Relaxed surfaces of HfAu4 (Pnma)

Miller indices refer to the conventional cell with roughly a = 5.1 Å, b = 4.9 Å, c = 14.4 Å. A slab's termination, or an adsorbate's site, needn't be the most stable one. Unless it was free, the lattice is the bulk crystal's, which may come from another functional.

A (105) slab (80 Au and 20 Hf atoms), relaxed in r2SCAN:
100
Lattice="4.8957 0 0 0 29.1116 0 0 0 26.0004" pbc="T T F"
Au 3.672 2.74 7.609
Au 3.672 8.572 7.603
Au 3.672 26.105 7.616
Au 3.672 28.953 7.645
Au 3.672 5.667 7.653
Au 3.672 14.43 7.723
Au 1.224 21.65 7.695
Au 3.672 23.147 7.662
Au 3.672 17.333 7.758
Au 1.224 18.793 7.763
Hf 3.672 11.448 7.924
Hf 3.672 20.243 7.89
Au 1.224 1.283 8.077
Au 1.224 24.624 8.078
Au 1.224 4.209 8.225
Au 1.224 9.996 8.204
Au 1.224 12.884 8.209
Au 1.224 15.88 8.278
Hf 1.224 7.125 8.39
Hf 1.224 27.472 8.421
Hf 3.672 24.664 10.017
Au 3.672 1.373 10.145
Au 3.672 4.183 10.14
Au 3.672 7.155 10.086
Au 3.672 10.082 10.239
Au 3.672 12.981 10.245
Hf 3.672 15.872 10.188
Au 3.672 18.833 10.228
Au 3.672 21.746 10.199
Au 3.672 27.563 10.171
Au 1.224 23.205 10.674
Au 1.224 5.67 10.833
Hf 1.224 11.495 10.802
Au 1.224 17.29 10.814
Au 1.224 20.273 10.818
Au 1.224 26.013 10.787
Au 1.224 28.992 10.833
Hf 1.224 2.721 10.853
Au 1.224 8.568 10.868
Au 1.224 14.407 10.865
Au 3.672 2.868 12.647
Au 3.672 23.277 12.6
Hf 3.672 29.103 12.599
Au 3.672 5.769 12.663
Au 3.672 8.585 12.682
Au 3.672 11.568 12.671
Au 3.672 14.522 12.708
Au 3.672 17.384 12.668
Hf 3.672 20.315 12.671
Au 3.672 26.15 12.679
Au 1.224 1.354 13.338
Au 1.224 10.084 13.321
Hf 1.224 15.919 13.329
Au 1.224 18.851 13.332
Au 1.224 21.713 13.292
Au 1.224 24.666 13.33
Au 1.224 27.65 13.319
Au 1.224 4.255 13.353
Hf 1.224 7.131 13.402
Au 1.224 12.958 13.4
Hf 3.672 4.402 15.147
Au 3.672 21.827 15.135
Au 3.672 27.667 15.132
Au 3.672 1.453 15.167
Au 3.672 7.242 15.167
Au 3.672 10.222 15.213
Au 3.672 15.961 15.182
Au 3.672 18.944 15.186
Hf 3.672 24.739 15.198
Au 3.672 13.029 15.327
Au 1.224 8.671 15.829
Au 1.224 14.488 15.802
Au 1.224 17.401 15.772
Hf 1.224 20.362 15.812
Au 1.224 23.253 15.756
Au 1.224 26.152 15.761
Au 1.224 2.94 15.86
Au 1.224 5.75 15.855
Au 1.224 29.079 15.915
Hf 1.224 11.57 15.983
Hf 3.672 -0.002 17.61
Hf 3.672 8.762 17.58
Au 3.672 20.354 17.723
Au 3.672 2.914 17.775
Au 3.672 23.35 17.792
Au 3.672 26.238 17.797
Au 3.672 5.84 17.923
Au 3.672 11.61 17.923
Hf 1.224 15.992 18.111
Hf 1.224 24.786 18.076
Au 3.672 17.441 18.238
Au 1.224 18.901 18.242
Au 1.224 1.455 18.348
Au 1.224 13.087 18.338
Au 3.672 14.584 18.305
Au 1.224 21.804 18.278
Au 1.224 4.382 18.392
Au 1.224 7.282 18.355
Au 1.224 10.129 18.384
Au 1.224 27.662 18.398

A (101) slab (48 Au and 12 Hf atoms), relaxed in r2SCAN:
60
Lattice="4.8957 0 0 0 15.263 0 0 0 29.5126" pbc="T T F"
Au 1.224 2.14 7.65
Au 3.672 3.63 7.89
Au 1.224 7.252 8.279
Au 1.224 14.711 8.41
Au 3.672 8.547 8.61
Hf 3.672 1.003 8.889
Au 1.224 4.575 9.059
Au 1.224 11.999 9.362
Au 3.672 13.567 9.488
Hf 3.672 6.036 9.67
Hf 1.224 9.19 10.207
Au 3.672 10.783 10.264
Au 1.224 1.683 10.404
Au 3.672 3.318 10.741
Hf 1.224 14.182 11.132
Au 1.224 6.503 11.197
Au 3.672 0.508 11.61
Au 3.672 8.209 11.584
Au 1.224 11.447 12.178
Au 1.224 3.849 12.299
Au 3.672 13.07 12.347
Au 3.672 5.497 12.589
Au 1.224 8.733 13.104
Au 1.224 1.093 13.175
Au 3.672 10.388 13.489
Hf 3.672 2.762 13.566
Au 1.224 13.622 14.07
Au 1.224 6.121 14.193
Au 3.672 0.041 14.462
Hf 3.672 7.731 14.514
Hf 1.224 10.887 14.999
Au 1.224 3.314 15.051
Au 3.672 12.497 15.319
Au 3.672 4.996 15.443
Hf 1.224 0.594 15.947
Au 1.224 8.231 16.024
Au 3.672 2.262 16.338
Au 3.672 9.886 16.409
Au 1.224 13.121 16.923
Au 1.224 5.549 17.166
Au 3.672 14.77 17.214
Au 3.672 7.171 17.335
Au 1.224 2.847 17.903
Au 1.224 10.41 17.929
Au 3.672 12.115 18.315
Hf 3.672 4.436 18.38
Au 1.224 0.037 18.772
Au 3.672 1.672 19.108
Au 1.224 7.835 19.249
Hf 3.672 9.428 19.305
Hf 1.224 12.583 19.842
Au 1.224 5.051 20.024
Au 3.672 6.619 20.15
Au 3.672 14.044 20.454
Hf 1.224 2.352 20.623
Au 1.224 10.071 20.903
Au 3.672 3.907 21.102
Au 3.672 11.366 21.233
Au 1.224 14.988 21.622
Au 3.672 1.215 21.863

A (010) slab (48 Au and 12 Hf atoms), relaxed in r2SCAN:
60
Lattice="5.0602 0 0 0 14.3998 0 0 0 27.2392" pbc="T T F"
Au 4.295 1.393 7.448
Au 1.765 5.807 7.448
Au 4.285 7.263 7.418
Au 4.292 10.096 7.387
Au 1.762 11.504 7.387
Au 1.755 14.336 7.418
Au 1.685 2.816 7.493
Au 4.215 4.384 7.493
Hf 1.776 8.685 7.636
Hf 4.306 12.915 7.636
Hf 0.806 1.409 9.822
Hf 3.336 5.791 9.822
Au 3.342 2.896 9.96
Au 0.812 4.303 9.96
Au 0.827 7.201 9.966
Au 3.333 8.645 9.99
Au 0.864 10.041 9.972
Au 3.394 11.559 9.972
Au 0.803 12.955 9.99
Au 3.357 14.398 9.966
Au 1.647 2.801 12.348
Au 4.177 4.399 12.348
Au 4.279 1.43 12.366
Au 1.749 5.77 12.366
Au 4.237 7.221 12.397
Hf 1.725 8.624 12.43
Hf 4.255 12.976 12.43
Au 1.707 14.379 12.397
Au 4.257 10.105 12.456
Au 1.727 11.494 12.456
Au 3.353 0.021 14.842
Hf 0.805 1.424 14.809
Au 3.333 2.906 14.783
Au 0.803 4.294 14.783
Hf 3.336 5.776 14.809
Au 0.823 7.179 14.842
Au 3.312 8.63 14.874
Au 0.883 10.001 14.891
Au 3.413 11.599 14.891
Au 0.781 12.97 14.874
Au 4.257 1.445 17.25
Au 1.727 5.755 17.25
Au 1.703 0.002 17.273
Au 1.666 2.841 17.267
Au 4.196 4.359 17.267
Au 4.233 7.198 17.273
Au 4.248 10.096 17.28
Au 1.718 11.503 17.28
Hf 1.724 8.609 17.417
Hf 4.254 12.991 17.417
Hf 0.754 1.485 19.603
Hf 3.284 5.715 19.603
Au 0.845 10.016 19.746
Au 3.375 11.584 19.746
Au 3.306 0.064 19.821
Au 0.776 7.136 19.821
Au 3.295 8.593 19.791
Au 0.765 13.007 19.791
Au 3.299 2.896 19.852
Au 0.768 4.304 19.852

A (011) slab (48 Au and 12 Hf atoms), relaxed in r2SCAN:
60
Lattice="5.0602 0 0 0 15.2093 0 0 0 28.4014" pbc="T T F"
Au 4.197 6.21 7.706
Au 3.393 13.815 7.706
Au 1.737 7.531 7.951
Au 0.793 15.136 7.951
Au 3.335 1.3 8.328
Au 4.256 8.904 8.328
Hf 0.793 2.515 9.016
Hf 1.737 10.12 9.016
Au 3.334 3.937 9.134
Au 4.257 11.541 9.134
Au 0.862 5.229 9.7
Au 1.668 12.833 9.7
Hf 3.309 6.675 10.224
Hf 4.282 14.279 10.224
Au 1.723 0.372 10.767
Au 0.807 7.976 10.767
Au 4.274 1.765 11.214
Au 3.316 9.37 11.214
Au 1.691 3.08 11.645
Au 0.839 10.685 11.645
Au 4.186 4.568 12.049
Au 3.404 12.172 12.049
Au 1.736 5.846 12.568
Au 0.794 13.451 12.568
Au 4.226 7.217 13.058
Au 3.364 14.822 13.058
Hf 0.816 0.955 13.514
Hf 1.714 8.559 13.514
Au 3.343 2.35 13.992
Au 4.247 9.955 13.992
Au 0.813 3.678 14.409
Au 1.717 11.283 14.409
Hf 3.346 5.074 14.887
Hf 4.244 12.679 14.887
Au 0.834 6.416 15.343
Au 1.696 14.021 15.343
Au 4.266 0.183 15.834
Au 3.325 7.787 15.834
Au 1.656 1.461 16.352
Au 0.874 9.066 16.352
Au 4.222 2.949 16.757
Au 3.369 10.553 16.757
Au 1.744 4.264 17.187
Au 0.786 11.868 17.187
Au 4.253 5.657 17.634
Au 3.337 13.262 17.634
Hf 1.752 6.959 18.177
Hf 0.778 14.563 18.177
Au 3.392 0.8 18.702
Au 4.199 8.405 18.702
Au 0.803 2.092 19.267
Au 1.727 9.697 19.267
Hf 3.323 3.513 19.385
Hf 4.267 11.118 19.385
Au 0.804 4.729 20.074
Au 1.726 12.334 20.074
Au 3.323 6.102 20.45
Au 4.267 13.707 20.45
Au 0.863 7.423 20.695
Au 1.667 15.028 20.695

A (102) slab (48 Au and 12 Hf atoms), relaxed in r2SCAN:
60
Lattice="4.8957 0 0 0 17.6004 0 0 0 29.5142" pbc="T T F"
Au 3.672 3.037 7.649
Au 1.224 1.609 7.852
Au 1.224 4.422 8.134
Hf 3.672 5.579 9.008
Au 1.224 16.73 9.243
Hf 3.672 0.735 9.315
Au 1.224 6.962 9.338
Au 3.672 8.24 10.015
Au 1.224 1.765 10.611
Au 3.672 3.334 10.552
Au 3.672 15.861 10.59
Au 1.224 14.316 10.861
Au 1.224 9.344 11.044
Au 3.672 10.831 11.132
Au 1.224 4.452 11.723
Au 3.672 5.973 11.747
Hf 1.224 16.86 12.02
Au 3.672 0.892 12.086
Au 3.672 13.387 12.103
Hf 1.224 11.805 12.439
Hf 3.672 8.69 12.842
Au 1.224 7.082 12.892
Au 1.224 1.935 13.387
Hf 3.672 3.614 13.363
Au 3.672 16.087 13.509
Au 1.224 14.483 13.74
Au 3.672 11.286 14.096
Au 1.224 9.554 14.16
Au 1.224 4.592 14.56
Au 3.672 6.322 14.562
Au 3.672 1.227 14.954
Au 1.224 17.097 14.952
Au 1.224 12.134 15.418
Au 3.672 13.866 15.354
Au 3.672 8.936 15.774
Au 1.224 7.332 16.005
Au 3.672 3.885 16.127
Hf 1.224 2.206 16.151
Au 3.672 16.337 16.623
Hf 1.224 14.73 16.672
Hf 3.672 11.615 17.075
Au 1.224 4.927 17.428
Au 1.224 10.032 17.411
Hf 3.672 6.56 17.494
Au 3.672 1.367 17.792
Au 1.224 17.447 17.767
Au 1.224 12.589 18.383
Au 3.672 14.076 18.471
Au 3.672 9.103 18.653
Au 3.672 4.054 18.904
Au 1.224 7.559 18.924
Au 1.224 2.485 18.962
Au 1.224 15.179 19.5
Hf 1.224 5.084 20.199
Au 3.672 16.458 20.176
Au 3.672 6.689 20.271
Hf 1.224 0.241 20.506
Au 3.672 1.398 21.38
Au 3.672 4.21 21.662
Au 1.224 2.782 21.865

A (013) slab (48 Au and 12 Hf atoms), relaxed in r2SCAN:
60
Lattice="5.0602 0 0 0 20.5685 0 0 0 25.6189" pbc="T T F"
Au 0.73 1.675 7.721
Au 1.8 11.96 7.721
Au 3.321 7.665 8.415
Au 0.714 9.11 8.35
Au 4.269 17.949 8.415
Au 1.816 19.395 8.35
Au 3.298 2.696 8.66
Au 4.292 12.98 8.66
Au 0.741 6.327 8.841
Au 1.79 16.611 8.841
Hf 3.294 10.232 9.295
Hf 4.296 20.516 9.295
Hf 0.725 3.662 9.67
Hf 1.805 13.947 9.67
Au 3.275 5.227 10.017
Au 4.315 15.511 10.017
Au 1.758 0.864 10.355
Au 0.772 11.149 10.355
Au 1.828 8.336 10.923
Au 0.702 18.621 10.923
Au 4.299 1.896 11.361
Au 3.292 12.181 11.361
Au 0.728 5.707 11.602
Au 1.802 15.991 11.602
Au 4.265 9.323 11.902
Au 3.325 19.607 11.902
Au 1.734 2.907 12.277
Au 0.796 13.191 12.277
Hf 3.322 6.713 12.664
Hf 4.268 16.997 12.664
Hf 0.792 0.076 12.955
Hf 1.738 10.36 12.955
Au 4.264 3.882 13.342
Au 3.326 14.166 13.342
Au 0.795 7.75 13.717
Au 1.735 18.034 13.717
Au 3.258 1.082 14.016
Au 4.332 11.366 14.016
Au 1.769 4.892 14.258
Au 0.761 15.176 14.258
Au 3.232 8.736 14.696
Au 4.359 19.021 14.696
Au 4.288 5.924 15.264
Au 3.302 16.208 15.264
Au 0.745 1.562 15.601
Au 1.785 11.846 15.601
Hf 3.256 3.126 15.949
Hf 4.335 13.41 15.949
Hf 1.766 6.841 16.324
Hf 0.764 17.125 16.324
Au 3.271 0.462 16.778
Au 4.32 10.746 16.778
Au 0.768 4.093 16.959
Au 1.762 14.377 16.959
Au 1.739 9.408 17.204
Au 0.791 19.692 17.204
Au 4.346 7.962 17.269
Au 3.244 18.246 17.269
Au 3.26 5.113 17.898
Au 4.33 15.397 17.898

A (001) slab (16 Au and 4 Hf atoms), relaxed in r2SCAN:
20
Lattice="4.8957 0 0 0 5.0602 0 0 0 28.0088" pbc="T T F"
Au 3.672 1.891 7.521
Au 1.224 3.315 7.58
Au 1.224 0.755 8.827
Hf 3.672 4.305 8.992
Au 3.672 1.73 10.431
Au 1.224 3.32 10.428
Hf 1.224 0.783 11.792
Au 3.672 4.278 11.809
Au 3.672 1.619 13.27
Au 1.224 3.306 13.323
Au 1.224 0.776 14.685
Au 3.672 4.149 14.739
Au 3.672 1.748 16.199
Hf 1.224 3.313 16.216
Au 1.224 0.789 17.581
Au 3.672 4.26 17.578
Hf 3.672 1.775 19.017
Au 1.224 3.285 19.182
Au 1.224 0.785 20.428
Au 3.672 4.421 20.488

A (106) slab (80 Au and 20 Hf atoms), relaxed in r2SCAN with the first 38 atoms held:
100
Lattice="4.8957 0 0 0 33.6027 0 0 0 26.3106" pbc="T T F"
Au 3.672 16.061 11.215
Au 1.224 26.215 11.258
Hf 3.672 13.196 11.41
Au 1.224 23.333 11.431
Au 3.672 10.27 11.664
Hf 1.224 20.407 11.685
Au 3.672 7.388 11.837
Au 1.224 17.542 11.88
Hf 3.672 4.47 12.095
Au 1.224 14.619 12.102
Au 3.672 1.56 12.269
Au 1.224 11.825 12.305
Au 3.672 32.268 12.503
Au 1.224 8.868 12.636
Au 3.672 29.306 12.628
Au 1.224 5.907 12.76
Au 1.224 3.012 12.995
Au 3.672 26.349 12.958
Hf 1.224 0.102 13.168
Au 3.672 23.555 13.162
Au 3.672 20.633 13.383
Au 1.224 30.787 13.426
Hf 3.672 17.768 13.579
Au 1.224 27.905 13.599
Au 3.672 14.842 13.833
Hf 1.224 24.979 13.853
Au 3.672 11.96 14.005
Au 1.224 22.114 14.049
Hf 3.672 9.042 14.263
Au 1.224 19.191 14.27
Au 3.672 6.132 14.437
Au 1.224 16.397 14.474
Au 3.672 3.237 14.672
Au 3.672 0.276 14.796
Au 1.224 13.44 14.804
Au 1.224 10.479 14.928
Au 3.672 30.921 15.126
Au 1.224 7.584 15.163
Au 3.672 31.819 7.58
Au 3.672 25.936 7.926
Hf 3.672 28.826 8.013
Au 3.672 23.061 8.18
Au 1.224 30.243 8.186
Au 1.224 33.094 8.273
Au 3.672 20.137 8.395
Au 1.224 27.395 8.432
Au 3.672 17.264 8.63
Au 3.672 14.42 8.858
Au 1.224 18.716 8.93
Au 1.224 21.657 8.915
Hf 1.224 24.569 8.852
Au 3.672 11.546 9.131
Au 1.224 10.048 9.283
Hf 3.672 8.646 9.449
Au 3.672 5.718 9.541
Au 1.224 7.21 9.529
Au 1.224 13 9.554
Hf 1.224 15.863 9.566
Au 3.672 2.882 9.737
Hf 3.672 33.479 9.946
Au 3.672 30.572 10.172
Au 1.224 4.375 10.305
Au 1.224 1.376 10.414
Au 3.672 27.631 10.4
Au 3.672 24.72 10.506
Au 3.672 21.786 10.781
Au 1.224 32.013 10.846
Hf 1.224 29.101 10.904
Au 3.672 18.975 11.038
Hf 1.224 4.698 15.321
Au 3.672 28.161 15.333
Au 1.224 1.743 15.506
Au 3.672 25.171 15.506
Au 1.224 32.472 15.714
Hf 3.672 22.292 15.764
Au 1.224 26.643 16.137
Hf 1.224 29.573 16.064
Au 3.672 19.406 16.292
Hf 3.672 13.565 16.413
Au 3.672 16.468 16.361
Au 1.224 23.61 16.544
Au 1.224 20.823 16.68
Au 3.672 10.716 16.824
Au 1.224 17.98 16.901
Au 3.672 7.837 17.042
Au 3.672 4.828 17.127
Au 1.224 15.084 17.101
Hf 1.224 9.29 17.31
Au 1.224 12.185 17.358
Au 1.224 6.302 17.709
Au 3.672 1.97 17.841
Au 1.224 3.441 17.842
Hf 3.672 26.966 17.805
Hf 1.224 0.526 17.924
Au 3.672 29.814 17.909
Au 3.672 32.746 18.146
Au 3.672 24.167 18.201
Au 1.224 31.271 18.309
Au 1.224 28.373 18.554
Au 1.224 25.543 18.707

A (103) slab (48 Au and 12 Hf atoms), relaxed in r2SCAN:
60
Lattice="4.8957 0 0 0 20.9237 0 0 0 25.8041" pbc="T T F"
Au 3.672 2.425 7.615
Au 1.224 3.881 7.732
Au 1.224 1.129 8.045
Au 3.672 15.732 8.347
Hf 3.672 5.134 8.454
Au 1.224 6.561 8.544
Au 1.224 14.237 8.624
Au 3.672 7.963 8.893
Au 3.672 18.49 8.885
Hf 1.224 16.932 9.382
Au 3.672 10.74 9.506
Hf 3.672 0.337 9.636
Au 1.224 9.274 9.682
Au 1.224 19.735 9.702
Au 3.672 13.44 9.96
Au 3.672 3.215 10.407
Hf 1.224 11.953 10.618
Au 1.224 1.581 10.738
Au 3.672 6.054 11.052
Au 3.672 16.501 11.081
Au 1.224 4.503 11.258
Au 1.224 14.864 11.42
Hf 3.672 8.934 11.565
Au 3.672 19.349 11.713
Au 1.224 7.357 11.861
Au 1.224 17.726 12.051
Au 3.672 11.752 12.332
Au 3.672 1.173 12.377
Au 1.224 10.068 12.669
Hf 1.224 20.52 12.704
Hf 3.672 4.075 13.1
Au 3.672 14.527 13.135
Au 1.224 2.498 13.427
Au 1.224 12.843 13.472
Au 3.672 6.869 13.753
Au 3.672 17.238 13.943
Au 1.224 5.246 14.092
Hf 1.224 15.661 14.239
Au 3.672 9.731 14.384
Au 3.672 20.092 14.546
Au 1.224 8.094 14.723
Au 1.224 18.541 14.752
Au 3.672 2.09 15.066
Hf 3.672 12.642 15.186
Au 1.224 0.456 15.397
Au 1.224 11.155 15.844
Au 3.672 4.86 16.102
Au 3.672 15.321 16.122
Hf 1.224 3.335 16.168
Au 1.224 13.855 16.298
Hf 3.672 7.663 16.422
Au 1.224 6.105 16.919
Au 1.224 16.631 16.911
Au 3.672 10.358 17.18
Au 3.672 18.034 17.26
Hf 1.224 19.461 17.35
Au 1.224 8.863 17.457
Au 3.672 2.542 17.759
Au 3.672 20.713 18.072
Au 1.224 1.247 18.189

A (111) slab (48 Au and 12 Hf atoms), relaxed in r2SCAN:
60
Lattice="7.0408 0 0 3.4041 14.8234 0 0 0 25.302" pbc="T T F"
Au 5.313 6.444 7.682
Au 7.843 12.368 7.978
Hf 3.243 13.525 8.096
Au 7.101 1.544 8.248
Au 3.133 4.732 8.398
Au 2.891 10.555 8.511
Hf 5.238 9.073 8.658
Au 4.691 0.257 8.8
Au 7.215 4.599 8.837
Au 2.931 7.6 8.834
Au 5.329 11.823 8.864
Au 5.432 14.642 9.42
Au 7.3 7.401 9.498
Au 4.969 2.961 9.59
Au 2.015 2.627 9.946
Au 7.493 10.186 10.041
Hf 4.914 5.782 10.286
Au 3.129 12.977 10.624
Hf 7.35 12.935 10.733
Hf 6.758 0.981 10.921
Au 2.039 5.569 10.931
Au 4.914 8.506 11.184
Au 3.884 0.932 11.495
Hf 2.124 8.358 11.511
Au 6.822 3.796 11.616
Au 5.111 11.244 11.77
Au 3.759 3.764 12.16
Au 6.824 6.658 12.334
Au 9.086 11.073 12.31
Au 5.142 14.04 12.324
Au 1.591 2.08 12.992
Au 3.853 6.496 12.968
Au 8.939 13.937 12.978
Au 6.919 9.389 13.142
Au 5.566 1.909 13.532
Au 3.855 9.357 13.686
Hf 1.513 4.795 13.791
Au 6.794 12.221 13.806
Au 5.763 4.647 14.118
Au 8.638 7.584 14.371
Hf 3.919 12.172 14.381
Hf 3.327 0.218 14.569
Au 0.508 0.176 14.678
Hf 5.764 7.372 15.016
Au 3.185 2.967 15.261
Au 8.662 10.526 15.356
Au 5.708 10.192 15.712
Au 3.377 5.752 15.804
Au 8.65 13.334 15.882
Au 5.348 1.33 16.438
Au 7.747 5.553 16.468
Au 3.463 8.554 16.465
Au 5.987 12.896 16.502
Hf 5.439 4.08 16.644
Au 0.745 2.598 16.791
Au 7.544 8.421 16.904
Au 3.576 11.609 17.054
Hf 3.798 14.452 17.206
Au 2.834 0.785 17.324
Au 5.365 6.709 17.62

A (210) slab (80 Au and 20 Hf atoms), relaxed in r2SCAN:
100
Lattice="11.0216 0 0 0 14.3998 0 0 0 24.4463" pbc="T T F"
Au 4.917 1.441 7.442
Au 10.428 5.759 7.442
Au 2.267 8.689 7.381
Au 7.778 12.911 7.381
Au 10.133 2.609 7.451
Au 4.622 4.591 7.451
Au 4.93 7.39 7.522
Au 10.441 14.21 7.522
Au 5.019 10.188 7.633
Au 10.53 11.412 7.633
Au 7.925 7.212 7.79
Hf 10.564 8.515 7.822
Au 8.003 10.039 7.774
Au 2.492 11.56 7.774
Hf 5.054 13.085 7.822
Au 2.414 14.388 7.79
Au 2.404 2.908 7.889
Au 7.915 4.292 7.889
Hf 7.811 1.198 7.999
Hf 2.3 6.002 7.999
Au 6.088 2.866 9.598
Au 0.577 4.333 9.598
Au 0.679 1.422 9.683
Au 6.19 5.778 9.683
Hf 6.263 8.634 9.727
Hf 0.752 12.965 9.727
Au 0.734 10.095 9.892
Au 6.245 11.505 9.892
Au 6.202 0.021 9.952
Hf 3.602 1.363 10.02
Hf 9.113 5.837 10.02
Au 0.691 7.179 9.952
Au 9.067 2.856 10.17
Au 3.556 4.344 10.17
Au 3.583 7.241 10.15
Au 9.117 8.68 10.205
Au 3.586 10.04 10.189
Au 9.097 11.559 10.189
Au 3.606 12.919 10.205
Au 9.094 14.358 10.15
Au 1.802 2.824 11.896
Au 7.313 4.376 11.896
Au 1.874 0.011 11.971
Au 7.384 7.189 11.971
Hf 1.913 8.638 12.135
Au 7.392 10.07 12.139
Au 1.881 11.529 12.139
Hf 7.424 12.961 12.135
Au 7.347 1.45 12.165
Au 1.836 5.75 12.165
Hf 10.27 1.439 12.311
Au 4.791 2.87 12.307
Au 10.302 4.329 12.307
Hf 4.759 5.761 12.311
Au 4.837 8.65 12.281
Au 10.347 12.95 12.281
Au 10.31 7.211 12.475
Au 4.799 14.388 12.475
Au 10.381 10.024 12.55
Au 4.87 11.576 12.55
Au 3.066 1.48 14.241
Au 8.577 5.72 14.241
Au 8.6 0.042 14.296
Au 8.597 2.84 14.257
Au 3.086 4.36 14.257
Au 3.089 7.158 14.296
Au 3.116 10.056 14.277
Au 8.627 11.543 14.277
Hf 8.581 8.563 14.426
Hf 3.071 13.037 14.426
Au 5.982 7.221 14.494
Au 0.471 14.379 14.494
Au 0.427 2.895 14.554
Au 5.938 4.305 14.554
Hf 5.921 1.435 14.719
Hf 0.41 5.765 14.719
Au 0.482 8.622 14.763
Au 6.095 10.066 14.848
Au 0.585 11.533 14.848
Au 5.993 12.978 14.763
Hf 4.372 8.398 16.447
Hf 9.883 13.202 16.447
Hf 1.619 1.315 16.624
Hf 7.13 5.885 16.624
Au 9.779 10.108 16.557
Au 4.269 11.491 16.557
Au 4.258 0.012 16.656
Au 4.18 2.839 16.672
Au 9.691 4.361 16.672
Au 9.769 7.188 16.656
Au 7.164 2.988 16.813
Au 1.653 4.212 16.813
Au 7.253 0.19 16.924
Au 1.743 7.01 16.924
Au 7.266 8.641 17.004
Au 2.05 9.809 16.995
Au 7.561 11.791 16.995
Au 1.756 12.959 17.004
Au 9.916 1.489 17.066
Au 4.405 5.711 17.066

A (201) slab (80 Au and 20 Hf atoms), relaxed in r2SCAN:
100
Lattice="4.8957 0 0 0 29.2407 0 0 0 29.1755" pbc="T T F"
Au 1.224 2.357 7.649
Au 1.224 28.809 8.013
Au 3.672 3.778 8.084
Au 1.224 25.986 8.561
Hf 3.672 1.022 8.697
Au 3.672 24.524 8.819
Au 3.672 27.475 8.863
Au 1.224 7.374 9.027
Hf 1.224 23.225 9.284
Au 1.224 4.593 9.371
Au 3.672 8.617 9.531
Au 1.224 20.441 9.65
Au 3.672 21.942 9.998
Au 1.224 17.646 10.131
Hf 3.672 5.95 10.176
Au 1.224 1.495 10.295
Au 1.224 14.866 10.405
Au 3.672 19.137 10.534
Hf 1.224 27.898 10.627
Au 3.672 3.075 10.836
Au 1.224 12.002 10.836
Hf 3.672 16.358 11.135
Hf 1.224 9.055 11.201
Au 3.672 13.548 11.186
Au 3.672 0.151 11.31
Au 1.224 25.093 11.325
Au 3.672 10.632 11.444
Au 3.672 26.611 11.622
Au 1.224 6.207 11.76
Au 1.224 22.257 11.87
Au 3.672 7.829 12.373
Au 3.672 23.821 12.394
Au 1.224 3.391 12.453
Au 1.224 19.508 12.466
Au 1.224 16.665 12.807
Au 1.224 0.522 12.952
Au 3.672 4.974 12.959
Hf 1.224 13.829 12.971
Hf 3.672 21.045 12.979
Au 3.672 18.209 13.402
Hf 3.672 2.115 13.539
Au 1.224 10.959 13.509
Au 1.224 26.946 13.477
Au 3.672 15.332 13.705
Au 3.672 12.531 13.897
Au 1.224 8.121 13.979
Hf 1.224 24.092 14.007
Au 3.672 28.54 14.073
Au 3.672 25.641 14.526
Au 1.224 5.351 14.65
Au 3.672 9.692 14.556
Au 1.224 21.3 14.62
Au 1.224 2.452 15.103
Hf 3.672 6.9 15.168
Au 3.672 22.871 15.197
Au 1.224 18.461 15.278
Au 1.224 15.66 15.471
Hf 1.224 28.877 15.636
Au 3.672 4.047 15.699
Au 3.672 20.033 15.667
Au 1.224 12.783 15.773
Au 3.672 1.229 16.223
Hf 1.224 9.947 16.196
Hf 3.672 17.163 16.205
Au 1.224 26.018 16.217
Au 3.672 14.327 16.369
Au 3.672 11.484 16.709
Au 3.672 27.601 16.722
Au 1.224 7.171 16.781
Au 1.224 23.164 16.802
Au 3.672 8.735 17.306
Au 3.672 24.785 17.416
Au 1.224 4.381 17.554
Au 1.224 20.36 17.731
Au 1.224 1.6 17.865
Au 3.672 5.899 17.85
Hf 1.224 14.634 18.041
Au 1.224 17.444 17.989
Hf 3.672 21.937 17.975
Au 3.672 18.99 18.34
Au 1.224 27.917 18.34
Hf 3.672 3.094 18.548
Au 1.224 11.855 18.641
Au 3.672 16.126 18.77
Au 3.672 0.257 18.881
Au 3.672 13.346 19.045
Hf 1.224 25.042 19
Au 1.224 9.05 19.177
Au 3.672 10.551 19.526
Au 1.224 22.375 19.645
Au 3.672 26.399 19.804
Hf 3.672 7.767 19.891
Au 3.672 23.618 20.149
Au 1.224 3.517 20.313
Au 1.224 6.468 20.356
Hf 1.224 0.73 20.478
Au 3.672 5.006 20.614
Au 1.224 27.214 21.091
Au 3.672 2.183 21.162
Au 3.672 28.635 21.527
